Relaxed point defects in InSnClS2 (Pnma)

Each is one defect in a periodic cell, named by the atoms that it adds and removes. Nearby atoms may have rearranged, and its site needn't be the most stable one. Unless it was free, the lattice is the bulk crystal's, which may come from another functional.

One Cl vacancy (Cl11In12S24Sn12, charge +1), relaxed in r2SCAN+rVV10:
59
Lattice="9.128 3.8989 0 0 11.6966 0 0 -3.8989 14.1312" pbc="T T T"
S 5.977 8.772 0.111
S 5.94 4.811 0.184
S 5.926 12.745 0.157
In 1.767 0.969 0.584
In 1.762 8.782 0.575
In 1.898 4.879 0.817
Cl 9.002 7.008 1.261
Cl 9 10.538 1.257
Cl 8.971 14.616 1.407
Sn 4.36 2.862 2.384
Sn 4.355 6.887 2.374
Sn 4.25 10.715 2.355
S 2.539 0.983 2.94
S 2.534 8.751 2.933
S 2.734 4.879 3.1
S 7.139 4.87 4.079
S 7.14 8.77 4.094
S 7.155 12.657 4.087
Sn 8.859 2.916 4.729
Sn 8.848 6.819 4.743
Sn 8.861 10.71 4.744
Cl 4.409 2.897 5.646
Cl 4.405 10.719 5.648
Cl 4.409 6.831 5.651
In 6.317 0.976 6.431
In 6.319 4.872 6.425
In 6.313 8.772 6.435
S 1.437 0.977 6.93
S 1.445 4.869 6.916
S 1.44 8.777 6.924
S 7.699 2.926 7.195
S 7.702 6.82 7.197
S 7.701 10.722 7.189
In 2.822 2.927 7.703
In 2.811 6.823 7.69
In 2.824 10.72 7.695
Cl 4.734 0.989 8.488
Cl 4.739 4.873 8.474
Cl 4.733 8.786 8.488
Sn 0.252 0.985 9.344
Sn 0.271 4.891 9.372
Sn 0.269 8.774 9.382
S 1.97 -0.961 10.03
S 1.958 2.926 10.035
S 1.989 6.83 10.031
S 6.606 2.944 11.206
S 6.571 6.817 11.194
S 6.538 10.73 11.166
Sn 4.812 8.794 11.743
Sn 4.821 0.971 11.768
Sn 4.828 4.872 11.756
Cl 0.135 -2.935 12.727
Cl 0.126 4.877 12.722
In 7.403 10.727 13.497
In 7.242 2.837 13.573
In 7.228 6.915 13.565
S 3.11 -0.944 13.979
S 3.118 2.9 13.973
S 3.15 6.823 13.97

One Cl vacancy (Cl11In12S24Sn12, charge -1), relaxed in r2SCAN+rVV10:
59
Lattice="9.128 3.8989 0 0 11.6966 0 0 -3.8989 14.1312" pbc="T T T"
S 5.926 4.544 0.119
In 1.325 5.097 0.218
S 6.062 8.743 0.205
In 1.725 0.999 0.557
In 1.821 8.86 0.723
Cl 8.842 6.648 1.414
Cl 9.004 14.728 1.416
Cl 8.988 11.392 1.785
Sn 4.451 10.875 2.238
Sn 3.956 3.16 2.267
Sn 4.145 6.712 2.304
S 2.13 4.999 2.697
S 2.555 1.005 2.91
S 2.84 8.878 3.001
S 7.15 4.878 4.113
S 7.159 8.809 4.097
S 7.062 12.718 4.177
Sn 8.834 2.925 4.748
Sn 8.856 6.836 4.737
Sn 8.861 10.792 4.698
Cl 4.363 2.977 5.668
Cl 4.371 6.802 5.658
Cl 4.401 10.751 5.69
In 6.275 4.896 6.436
In 6.319 8.81 6.44
In 6.309 0.988 6.518
S 1.435 1.001 6.918
S 1.398 4.894 6.924
S 1.412 8.806 6.932
S 7.677 2.968 7.23
S 7.674 6.837 7.211
S 7.673 10.734 7.264
In 2.787 2.968 7.712
In 2.772 6.843 7.686
In 2.792 10.737 7.708
Cl 4.696 1.038 8.52
Cl 4.708 4.893 8.508
Cl 4.709 8.771 8.465
Sn 0.21 0.986 9.349
Sn 0.233 4.913 9.416
Sn 0.248 8.796 9.416
S 1.965 -0.953 10.048
S 1.915 2.927 10.041
S 1.961 6.854 10.026
S 6.589 10.625 11.108
S 6.901 6.595 11.158
S 6.601 2.822 11.32
Sn 4.828 0.785 11.802
Sn 5.134 8.465 11.769
Sn 4.983 4.855 11.866
Cl 0.124 -3.012 12.661
Cl 0.373 4.986 12.656
In 7.51 10.528 13.432
In 7.964 6.418 13.496
In 7.126 2.694 13.733
S 2.907 -0.853 13.908
S 3.151 3.001 13.973
S 3.187 6.885 13.993
S 6.305 8.461 14.116

One S vacancy (Cl12In12S23Sn12, charge +2), loosely relaxed in r2SCAN+rVV10:
59
Lattice="9.128 3.8989 0 0 11.6966 0 0 -3.8989 14.1312" pbc="T T T"
S 6.045 4.878 0.148
S 6.067 8.774 0.125
S 6.05 12.674 0.148
In 1.81 0.97 0.581
In 1.837 4.883 0.63
In 1.784 8.774 0.622
Cl 9.048 6.861 1.399
Cl 9.037 10.671 1.411
Cl 9.018 14.628 1.422
Sn 4.358 2.907 2.3
Sn 4.324 6.849 2.321
Sn 4.305 10.702 2.338
S 2.616 0.979 2.922
S 2.662 4.862 2.965
S 2.571 8.772 2.971
S 7.031 4.85 4.008
S 7.197 8.731 4.095
S 7.166 12.676 4.09
Sn 8.834 6.735 4.617
Sn 8.808 2.951 4.652
Sn 8.886 10.72 4.711
Cl 4.282 2.845 5.728
Cl 4.411 6.846 5.71
Cl 4.317 10.791 5.719
In 6.278 0.976 6.423
In 6.273 4.864 6.355
In 6.41 8.703 6.447
S 1.4 4.798 6.877
S 1.414 8.858 6.876
S 7.653 2.952 7.188
S 7.755 6.707 7.192
S 7.671 10.728 7.19
In 2.654 6.823 7.586
In 2.993 3.182 7.907
In 3.029 10.468 7.878
Cl 4.559 0.996 8.476
Cl 4.764 4.895 8.539
Cl 4.805 8.764 8.546
Sn 0.146 8.77 9.327
Sn 0.15 4.92 9.35
Sn 8.888 4.88 9.754
S 1.76 -0.852 9.913
S 1.928 6.841 9.941
S 1.736 2.826 9.951
S 6.635 2.94 11.166
S 6.644 6.81 11.179
S 6.543 10.732 11.189
Sn 4.885 4.881 11.841
Sn 4.857 0.985 11.864
Sn 4.87 8.772 11.865
Cl 0.221 0.975 12.643
Cl 0.206 -2.922 12.693
Cl 0.204 4.881 12.705
In 7.437 2.912 13.523
In 7.445 6.84 13.536
In 7.436 10.726 13.512
S 3.189 -0.967 13.954
S 3.177 2.938 13.977
S 3.19 6.807 13.993

One S vacancy (Cl12In12S23Sn12, charge -2), relaxed in r2SCAN+rVV10:
59
Lattice="9.128 3.8989 0 0 11.6966 0 0 -3.8989 14.1312" pbc="T T T"
S 6.161 12.644 0.003
S 6.021 4.679 0.244
S 6.062 8.884 0.206
In 1.797 4.855 0.742
In 1.839 8.825 0.691
Cl 9.113 10.792 1.468
Cl 8.923 14.311 1.5
In 1.955 0.971 1.822
Sn 4.626 3.022 1.828
Cl 9.002 7.285 1.782
Sn 4.724 10.53 1.915
Sn 4.615 6.819 2.172
S 3.03 4.848 2.918
S 2.978 8.785 2.917
S 7.082 4.877 4.085
S 7.047 8.829 4.13
S 7.101 12.684 4.123
Sn 8.8 6.877 4.612
Sn 8.8 2.929 4.727
Sn 8.797 10.751 4.75
Cl 4.325 2.884 5.606
Cl 4.345 6.856 5.627
Cl 4.312 10.758 5.635
In 6.19 0.99 6.441
In 6.245 4.913 6.439
In 6.222 8.796 6.471
S 1.331 0.98 6.922
S 1.331 4.887 6.874
S 1.336 8.803 6.942
S 7.597 2.94 7.184
S 7.594 6.85 7.224
S 7.613 10.753 7.2
In 2.733 2.941 7.615
In 2.72 6.834 7.623
In 2.731 -0.955 7.699
Cl 4.603 4.899 8.421
Cl 4.599 0.957 8.468
Cl 4.62 8.811 8.479
Sn 0.178 0.995 9.413
Sn 0.193 4.894 9.388
Sn 0.209 8.759 9.53
S 1.916 2.946 9.95
S 1.952 6.815 9.97
S 1.902 -0.954 10.053
S 6.016 2.889 11.055
S 6.485 6.756 11.104
S 6.408 10.729 11.114
Sn 4.809 8.716 11.833
Sn 4.647 0.908 11.999
Sn 4.689 4.886 11.967
Cl 0.416 1.39 12.627
Cl 0.254 4.802 12.643
Cl 0.364 8.203 12.599
In 7.776 2.816 13.172
In 7.543 10.722 13.344
In 7.531 6.779 13.366
S 2.904 -1.121 14.034
S 3.201 2.93 14.027
S 3.074 6.963 14.108

One S vacancy (Cl12In12S23Sn12, charge +1, atomic moments summing to 0.6 μB), loosely relaxed in r2SCAN+rVV10:
59
Lattice="9.128 3.8989 0 0 11.6966 0 0 -3.8989 14.1312" pbc="T T T"
S 6.065 4.872 0.143
S 6.071 8.772 0.117
S 6.062 12.677 0.128
In 1.835 0.971 0.581
In 1.808 8.773 0.626
In 1.848 4.874 0.654
Cl 9.065 6.859 1.419
Cl 9.051 10.671 1.416
Cl 9.044 14.622 1.425
Sn 4.403 2.904 2.315
Sn 4.366 6.845 2.329
Sn 4.346 10.712 2.334
S 2.648 0.978 2.914
S 2.704 4.857 2.978
S 2.615 8.778 2.968
S 7.008 4.861 4.103
S 7.295 12.698 4.126
S 7.209 8.737 4.18
Sn 8.849 3.01 4.757
Sn 8.783 6.736 4.797
Sn 8.963 10.699 4.803
Cl 4.373 2.782 5.615
Cl 4.407 10.83 5.619
Cl 4.358 6.845 5.68
In 6.328 1.001 6.431
In 6.168 4.836 6.438
In 6.306 8.767 6.51
S 1.362 4.774 6.859
S 1.394 8.868 6.851
S 7.689 2.996 7.223
S 7.698 10.733 7.206
S 7.616 6.734 7.267
In 2.664 6.81 7.587
In 2.789 -0.855 7.67
In 2.712 2.754 7.673
Cl 4.555 4.725 8.441
Cl 4.781 0.988 8.528
Cl 4.623 8.919 8.458
Sn 0.158 4.894 9.31
Sn 0.155 8.782 9.288
Sn 8.929 4.874 9.774
S 1.745 -0.857 9.92
S 1.917 6.835 9.924
S 1.72 2.823 9.953
S 6.652 2.929 11.19
S 6.619 6.819 11.177
S 6.588 10.727 11.194
Sn 4.886 0.975 11.829
Sn 4.89 4.867 11.816
Sn 4.877 8.786 11.826
Cl 0.229 -2.915 12.7
Cl 0.229 0.98 12.672
Cl 0.222 4.865 12.714
In 7.461 2.911 13.544
In 7.453 6.837 13.531
In 7.47 10.725 13.519
S 3.204 -0.963 13.962
S 3.194 2.927 13.992
S 3.208 6.805 13.982

One In vacancy (Cl12In11S24Sn12, charge -1), relaxed in r2SCAN+rVV10:
59
Lattice="9.128 3.8989 0 0 11.6966 0 0 -3.8989 14.1312" pbc="T T T"
S 6.039 8.729 0.197
S 5.99 12.7 0.221
S 6.025 4.86 0.253
In 1.74 4.832 0.6
In 1.747 8.853 0.614
Cl 9.005 7.025 1.444
Cl 9.04 10.721 1.453
Cl 8.984 14.398 1.474
Sn 4.134 2.776 1.832
Sn 4.232 10.803 1.898
Sn 4.485 6.831 2.176
S 2.854 4.746 2.883
S 2.827 8.86 2.906
S 2.971 0.961 2.976
S 7.123 4.859 4.075
S 7.112 8.805 4.104
S 7.119 12.659 4.115
Sn 8.839 2.913 4.694
Sn 8.809 6.827 4.669
Sn 8.84 10.724 4.753
Cl 4.419 2.955 5.674
Cl 4.383 6.824 5.659
Cl 4.411 10.69 5.7
In 6.286 4.871 6.433
In 6.283 0.984 6.463
In 6.272 8.775 6.454
S 1.438 0.989 6.936
S 1.433 4.885 6.938
S 1.407 8.771 6.976
S 7.699 2.932 7.183
S 7.688 6.824 7.164
S 7.679 10.721 7.206
In 2.828 2.938 7.7
In 2.808 6.835 7.73
In 2.794 10.719 7.708
Cl 4.718 0.995 8.512
Cl 4.734 4.906 8.509
Cl 4.714 8.752 8.526
Sn 0.229 0.997 9.398
Sn 0.246 4.878 9.396
Sn 0.231 8.785 9.517
S 1.957 2.933 10.026
S 1.954 -0.943 10.052
S 1.952 6.818 10.068
S 6.553 2.921 11.257
S 6.408 6.836 11.257
S 6.432 10.702 11.272
Sn 4.676 8.779 11.94
Sn 4.766 0.965 11.966
Sn 4.75 4.859 11.956
Cl 0.13 1.101 12.663
Cl 0.094 4.814 12.683
Cl 0.094 -2.978 12.762
In 7.523 2.848 13.515
In 7.374 6.808 13.536
In 7.504 10.783 13.522
S 3.042 -0.96 13.767
S 3.093 6.812 13.815
S 3.096 2.934 14.014

One In vacancy (Cl12In11S24Sn12, charge -2, atomic moments summing to 0.7 μB), loosely relaxed in r2SCAN+rVV10:
59
Lattice="9.128 3.8989 0 0 11.6966 0 0 -3.8989 14.1312" pbc="T T T"
S 6.112 8.684 0.146
S 6.091 4.9 0.198
S 6.043 12.705 0.188
In 1.765 4.801 0.586
In 1.773 8.885 0.6
Cl 9.037 6.993 1.39
Cl 9.014 10.714 1.413
Cl 8.995 14.435 1.442
Sn 4.137 2.786 2.034
Sn 4.241 10.791 2.096
Sn 4.35 6.84 2.229
S 2.706 4.829 2.923
S 2.666 8.791 2.942
S 2.779 0.953 2.986
S 7.128 4.86 4.078
S 7.126 8.786 4.104
S 7.121 12.664 4.111
Sn 8.854 2.913 4.676
Sn 8.834 6.82 4.652
Sn 8.845 10.721 4.729
Cl 4.41 2.953 5.67
Cl 4.382 6.831 5.66
Cl 4.398 10.687 5.694
In 6.289 4.871 6.432
In 6.275 8.776 6.448
In 6.29 0.979 6.456
S 1.426 0.986 6.924
S 1.426 4.889 6.933
S 1.392 8.773 6.965
S 7.693 2.931 7.182
S 7.686 6.825 7.164
S 7.677 10.719 7.205
In 2.809 2.935 7.694
In 2.79 6.846 7.721
In 2.769 10.715 7.704
Cl 4.704 0.991 8.491
Cl 4.716 4.902 8.493
Cl 4.702 8.759 8.515
Sn 0.221 1 9.408
Sn 0.24 4.884 9.411
Sn 0.206 8.781 9.564
S 1.954 2.942 10.024
S 1.941 -0.946 10.053
S 1.955 6.816 10.062
S 6.578 2.916 11.184
S 6.425 6.838 11.242
S 6.426 10.706 11.252
Sn 4.773 0.967 11.982
Sn 4.774 4.868 11.983
Sn 4.679 8.776 12.003
Cl 0.195 1.094 12.619
Cl 0.15 -2.992 12.686
Cl 0.148 4.83 12.656
In 7.56 2.851 13.435
In 7.377 6.809 13.527
In 7.504 10.776 13.499
S 3.157 -0.943 13.839
S 3.202 6.791 13.876
S 3.094 2.936 14.008

One interstitial Cl atom (Cl13In12S24Sn12, charge +1), loosely relaxed in r2SCAN+rVV10:
61
Lattice="9.128 3.8989 0 0 11.6966 0 0 -3.8989 14.1312" pbc="T T T"
S 5.871 4.841 0.265
S 5.878 8.781 0.257
S 5.856 12.706 0.251
In 1.592 0.966 0.712
In 1.619 4.877 0.73
In 1.602 8.757 0.7
Cl 8.842 6.764 1.488
Cl 8.853 10.782 1.495
Cl 8.865 14.609 1.47
Sn 4.199 10.716 2.333
Sn 4.186 2.911 2.367
Sn 4.186 6.823 2.39
S 2.504 0.95 3.039
S 2.499 8.778 3.032
S 2.475 4.877 3.058
S 7.221 4.868 4.131
S 7.317 8.803 4.055
S 7.295 12.652 4.123
Sn 8.977 2.933 4.707
Sn 8.982 6.819 4.653
Sn 9.048 10.727 4.697
Cl 4.574 2.859 5.638
Cl 4.588 10.693 5.63
Cl 4.534 6.861 5.683
In 6.467 8.775 6.376
In 6.542 4.898 6.5
In 6.512 12.674 6.461
S 1.588 4.859 6.914
S 1.7 0.947 7.031
S 1.588 8.819 6.956
S 7.874 2.918 7.225
S 7.884 6.881 7.15
S 7.866 10.701 7.249
In 3.102 3.024 7.65
In 2.935 6.833 7.697
In 3.155 10.606 7.725
Cl 4.895 0.929 8.502
Cl 4.866 4.899 8.48
Cl 4.897 8.767 8.513
Sn 0.275 4.879 9.278
Sn 0.276 8.743 9.314
Sn 1.168 0.963 9.434
Cl 8.079 5.046 9.865
S 1.977 6.809 10.007
S 2.208 -1.079 10.147
S 2.258 3.011 10.073
S 6.252 2.88 11.324
S 6.186 6.893 11.319
S 6.383 10.717 11.255
Sn 4.647 0.936 11.99
Sn 4.579 4.878 12.018
Sn 4.604 8.841 11.976
Cl 0.018 4.85 12.75
Cl 0.02 -2.917 12.759
Cl 0.038 0.999 12.863
In 7.214 2.904 13.596
In 7.219 6.851 13.579
In 7.269 10.721 13.556
S 2.973 6.819 14.045
S 2.973 -0.981 14.085
S 3.007 2.917 14.073

One interstitial Cl atom (Cl13In12S24Sn12, charge -1), relaxed in r2SCAN+rVV10:
61
Lattice="9.128 3.8989 0 0 11.6966 0 0 -3.8989 14.1312" pbc="T T T"
S 6.201 12.703 0.071
In 1.879 0.992 0.707
In 1.867 4.836 0.665
In 2.094 8.765 0.96
Cl 8.886 3.661 1.329
Cl 9.107 6.823 1.344
Cl 8.884 9.998 1.341
Sn 4.753 6.692 2.168
Sn 4.756 10.824 2.201
Sn 4.507 2.928 2.28
Cl 0.197 8.781 2.469
S 2.899 0.949 2.988
S 2.864 4.885 2.954
S 3.46 8.758 3.064
S 6.979 4.88 4.169
S 6.963 8.753 4.171
S 6.899 12.671 4.341
Sn 8.684 2.91 4.8
Sn 8.688 6.82 4.783
Sn 8.682 10.717 4.814
Cl 4.279 2.98 5.734
Cl 4.273 6.767 5.718
Cl 4.292 10.707 5.763
In 6.131 4.875 6.511
In 6.121 8.755 6.509
In 6.216 0.974 6.691
S 1.265 1.012 6.879
S 1.249 4.888 6.946
S 1.248 8.736 6.875
S 7.552 6.821 7.243
S 7.551 2.978 7.333
S 7.535 10.658 7.346
In 2.572 -0.981 7.604
In 2.632 2.945 7.682
In 2.65 6.825 7.71
Cl 4.532 1.02 8.545
Cl 4.553 4.928 8.548
Cl 4.543 8.718 8.536
Sn 0.114 0.99 9.408
Sn 0.089 4.874 9.426
Sn 0.1 8.785 9.411
S 1.857 -0.975 9.951
S 1.846 2.936 10.022
S 1.798 6.833 10.034
S 6.525 2.941 11.029
S 6.62 6.815 11.122
S 6.602 10.716 11.067
Sn 4.881 0.973 11.732
Sn 4.859 4.877 11.778
Sn 4.952 8.77 11.812
Cl 0.28 -2.829 12.525
Cl 0.278 0.873 12.539
Cl 0.281 4.887 12.896
In 7.555 2.921 13.328
In 7.55 6.801 13.439
In 7.59 10.754 13.375
S 3.239 -0.994 13.968
S 3.168 2.92 13.998
S 3.201 6.819 14.031
S 6.095 0.993 14.061
S 6.08 4.822 14.126

One interstitial S atom (Cl12In12S25Sn12, charge -2), loosely relaxed in r2SCAN+rVV10:
61
Lattice="9.128 3.8989 0 0 11.6966 0 0 -3.8989 14.1312" pbc="T T T"
S 6.012 4.889 0.062
S 6.03 12.691 0.081
In 1.649 4.837 0.678
In 1.729 0.97 0.839
S 8.348 8.735 0.761
In 1.717 8.807 0.751
Cl 8.93 14.612 1.44
Cl 8.956 6.069 1.891
Cl 8.949 11.446 1.854
Sn 4.326 6.794 2.221
Sn 4.51 10.701 2.182
Sn 4.354 2.989 2.329
S 2.602 4.869 3.017
S 2.842 8.832 3
S 2.899 0.922 3.065
S 7.169 8.772 4.119
S 7.121 4.87 4.224
S 7.043 12.663 4.223
Sn 8.813 2.9 4.739
Sn 8.9 6.807 4.708
Sn 8.869 10.749 4.697
Cl 4.448 6.834 5.644
Cl 4.464 2.989 5.666
Cl 4.484 10.625 5.652
In 6.358 8.761 6.471
S 1.48 0.949 6.645
In 6.361 0.962 6.573
In 6.397 4.893 6.566
S 1.422 4.937 6.875
S 1.417 8.741 6.89
S 7.762 2.911 7.259
S 7.742 6.856 7.277
S 7.713 10.699 7.294
In 2.716 2.897 7.485
In 2.771 10.741 7.527
In 2.859 6.842 7.665
Cl 4.694 0.989 8.456
Cl 4.733 4.935 8.463
Cl 4.725 8.729 8.483
Sn 0.299 4.867 9.358
Sn 0.295 8.806 9.377
Sn 0.305 0.965 9.504
S 2.083 -0.987 9.887
S 2.072 2.926 9.857
S 1.974 6.849 9.994
S 6.43 2.969 11.149
S 6.511 10.737 11.127
S 6.475 6.788 11.206
Sn 4.614 4.889 11.614
Sn 4.788 0.976 11.814
Sn 4.818 8.779 11.824
Cl 0.43 0.961 12.068
Cl 0.109 -2.836 12.741
Cl 0.128 4.861 12.716
In 7.476 10.747 13.424
In 7.264 3.072 13.503
In 7.249 6.663 13.582
S 2.936 2.879 14.016
S 3 6.885 14.002
S 3.044 -0.983 14.07
S 5.401 4.848 14.06

One interstitial S atom (Cl12In12S25Sn12, charge -1, atomic moments summing to 0.7 μB), loosely relaxed in r2SCAN+rVV10:
61
Lattice="9.128 3.8989 0 0 11.6966 0 0 -3.8989 14.1312" pbc="T T T"
S 5.989 4.895 0.096
S 6.01 12.68 0.108
In 1.628 4.826 0.642
In 1.692 8.806 0.723
In 1.726 0.97 0.811
S 8.314 8.721 0.778
Cl 8.937 14.615 1.442
Cl 8.963 11.434 1.837
Cl 9.006 6.079 1.896
Sn 4.495 10.678 2.145
Sn 4.324 6.796 2.175
Sn 4.364 2.975 2.279
S 2.942 0.91 3.042
S 2.645 4.856 2.977
S 2.854 8.832 2.977
S 7.156 8.778 4.108
S 7.135 4.871 4.212
S 7.059 12.67 4.212
Sn 8.824 2.902 4.748
Sn 8.885 6.818 4.736
Sn 8.854 10.743 4.723
Cl 4.443 6.828 5.637
Cl 4.477 10.64 5.642
Cl 4.472 2.99 5.662
In 6.33 8.764 6.463
In 6.347 0.965 6.563
In 6.382 4.887 6.555
S 1.48 0.96 6.664
S 1.434 4.935 6.878
S 1.424 8.74 6.892
S 7.756 2.911 7.253
S 7.726 6.857 7.262
S 7.703 10.698 7.279
In 2.734 2.899 7.5
In 2.776 10.744 7.533
In 2.871 6.842 7.669
Cl 4.694 0.987 8.464
Cl 4.737 4.94 8.483
Cl 4.727 8.731 8.49
Sn 0.311 4.87 9.354
Sn 0.317 8.798 9.376
Sn 0.324 0.978 9.515
S 2.086 -0.985 9.898
S 2.089 2.943 9.878
S 1.998 6.834 10.008
S 6.418 2.971 11.165
S 6.477 6.784 11.222
S 6.485 10.74 11.154
Sn 4.65 4.896 11.619
Sn 4.758 0.971 11.831
Sn 4.804 8.782 11.829
Cl 0.441 0.964 12.096
Cl 0.086 -2.825 12.75
Cl 0.105 4.88 12.71
In 7.457 10.749 13.45
In 7.264 3.055 13.512
In 7.258 6.672 13.599
S 2.933 2.878 14.004
S 3.007 6.88 13.997
S 3.059 -0.986 14.05
S 5.375 4.853 14.094

One interstitial Sn atom (Cl12In12S24Sn13, charge +4), loosely relaxed in r2SCAN+rVV10:
61
Lattice="9.128 3.8989 0 0 11.6966 0 0 -3.8989 14.1312" pbc="T T T"
S 6.095 8.841 0.097
S 6.08 12.633 0.095
S 6.011 4.898 0.202
In 1.748 0.972 0.647
In 1.843 4.908 0.619
In 1.716 8.814 0.654
Cl 9.059 6.799 1.424
Cl 9.072 10.763 1.404
Cl 8.978 14.628 1.45
Sn 4.615 10.711 2.009
Sn 4.543 3.045 2.161
Sn 4.561 6.75 2.163
S 2.843 4.898 2.911
S 2.713 0.89 3.028
S 2.659 8.884 3.039
S 6.93 4.921 3.974
S 6.984 12.571 3.966
S 7.246 8.734 4.091
Sn 1.872 10.752 4.538
Sn 8.165 2.907 4.551
Sn 8.894 6.792 4.738
Sn 8.914 10.677 4.739
Cl 4.336 2.86 5.587
Cl 4.385 6.851 5.6
Cl 4.405 10.678 5.574
In 6.165 0.914 6.402
In 6.092 4.924 6.408
In 6.386 8.715 6.448
S 1.565 0.724 6.748
S 1.288 4.861 6.747
S 1.547 8.968 6.749
S 7.58 2.929 6.997
S 7.661 10.757 7.141
S 7.683 6.709 7.161
In 2.661 2.901 7.514
In 2.676 6.814 7.512
In 2.954 10.685 8.035
Cl 4.552 4.84 8.408
Cl 4.703 0.945 8.496
Cl 4.747 8.803 8.455
Sn 0.143 4.881 9.309
Sn 0.153 0.908 9.405
Sn 0.165 8.81 9.387
S 1.845 2.864 9.844
S 1.879 6.87 9.847
S 1.863 -0.993 10.21
S 6.657 6.836 11.083
S 6.615 2.91 11.191
S 6.538 10.782 11.163
Sn 4.924 4.916 11.747
Sn 4.834 1.025 11.806
Sn 4.884 8.752 11.758
Cl 0.161 -2.958 12.725
Cl 0.252 0.996 12.705
Cl 0.217 4.945 12.676
In 7.545 6.844 13.396
In 7.466 2.946 13.516
In 7.417 10.737 13.465
S 3.167 -1.015 14.014
S 3.181 3.025 14.031
S 3.118 6.832 13.956

One interstitial Sn atom (Cl12In12S24Sn13, charge +2), loosely relaxed in r2SCAN+rVV10:
61
Lattice="9.128 3.8989 0 0 11.6966 0 0 -3.8989 14.1312" pbc="T T T"
S 5.963 5.051 0.118
S 6.007 8.624 0.145
S 5.802 12.696 0.233
In 1.789 1.011 0.472
In 1.623 4.873 0.485
In 1.414 8.879 0.59
Cl 9.093 6.769 1.249
Cl 8.844 14.757 1.346
Cl 8.806 10.71 1.37
Sn 4.25 2.992 2.265
Sn 4.167 10.692 2.286
Sn 3.573 6.921 2.433
Sn 6.526 6.872 2.5
S 2.607 1.019 2.869
S 2.288 4.821 2.927
S 2.16 8.923 3.009
S 7.392 12.707 4.138
S 7.425 4.908 4.183
S 7.421 8.799 4.185
Sn 0 -1.004 4.833
Sn 9.118 10.827 4.86
Sn 0.115 2.946 5.015
Cl 4.582 2.986 5.644
Cl 4.566 6.843 5.639
Cl 4.578 10.695 5.618
In 6.483 1.022 6.441
In 6.471 4.895 6.49
In 6.464 8.814 6.491
S 1.614 1.029 6.901
S 1.591 4.886 6.929
S 1.585 8.8 6.869
S 7.843 10.761 7.247
S 7.857 2.958 7.254
S 7.827 6.855 7.293
In 3.018 2.96 7.718
In 2.971 6.858 7.688
In 2.989 10.745 7.657
Cl 4.853 0.989 8.446
Cl 4.84 4.951 8.488
Cl 4.84 8.804 8.484
Sn 0.413 1.013 9.357
Sn 0.403 4.906 9.398
Sn 0.384 8.813 9.354
S 2.119 -0.95 9.983
S 2.12 2.963 10.035
S 2.106 6.871 10.012
S 6.418 2.95 10.949
S 6.405 6.843 11.221
S 6.376 10.762 11.204
Sn 4.703 1.043 11.747
Sn 4.724 4.855 11.774
Sn 4.664 8.797 11.793
Cl 0.153 -2.871 12.584
Cl 0.101 0.987 12.589
Cl 9.065 8.842 12.689
In 7.45 2.919 13.158
In 7.147 10.751 13.549
In 7.148 6.846 13.571
S 3.156 -0.886 13.926
S 2.908 3.038 14.048
S 3.038 6.76 13.958

One interstitial Sn atom (Cl12In12S24Sn13, charge +1, atomic moments summing to 0.6 μB), relaxed in r2SCAN+rVV10:
61
Lattice="9.128 3.8989 0 0 11.6966 0 0 -3.8989 14.1312" pbc="T T T"
S 5.933 5.039 0.115
S 5.97 8.63 0.135
S 5.784 12.689 0.223
In 1.756 1.004 0.477
In 1.607 4.876 0.487
In 1.38 8.872 0.586
Cl 9.064 6.751 1.238
Cl 8.792 14.732 1.341
Cl 8.784 10.715 1.369
Sn 4.239 2.997 2.249
Sn 4.128 10.676 2.302
Sn 3.564 6.949 2.448
Sn 6.519 6.877 2.562
S 2.616 1.025 2.882
S 2.281 4.803 2.921
S 2.084 8.962 3.017
S 7.503 4.921 4.149
S 7.462 12.718 4.149
S 7.472 8.771 4.16
Sn 0.072 -0.99 4.853
Sn 0.043 6.935 4.873
Sn 0.162 2.947 5.025
Cl 4.612 2.953 5.638
Cl 4.586 6.827 5.612
Cl 4.608 10.756 5.617
In 6.515 1.025 6.444
In 6.502 4.899 6.468
In 6.486 8.81 6.483
S 1.654 1.034 6.913
S 1.638 4.892 6.926
S 1.638 8.81 6.858
S 7.883 10.767 7.247
S 7.874 2.954 7.278
S 7.865 6.854 7.303
In 3.058 2.964 7.73
In 3.02 6.862 7.698
In 3.022 10.754 7.676
Cl 4.88 0.984 8.466
Cl 4.868 4.935 8.515
Cl 4.847 8.808 8.513
Sn 0.411 1.02 9.344
Sn 0.385 8.814 9.335
Sn 0.417 4.904 9.363
S 2.111 -0.939 9.991
S 2.12 2.961 10.036
S 2.097 6.875 10.007
S 6.378 2.951 10.976
S 6.371 6.852 11.223
S 6.331 10.748 11.201
Sn 4.656 1.037 11.768
Sn 4.666 4.866 11.75
Sn 4.616 8.791 11.795
Cl 0.105 -2.886 12.538
Cl 0.072 0.983 12.579
Cl 9.033 8.837 12.664
In 7.411 2.917 13.184
In 7.125 10.75 13.535
In 7.124 6.832 13.564
S 3.136 -0.882 13.908
S 2.878 3.04 14.034
S 3.017 6.741 13.967
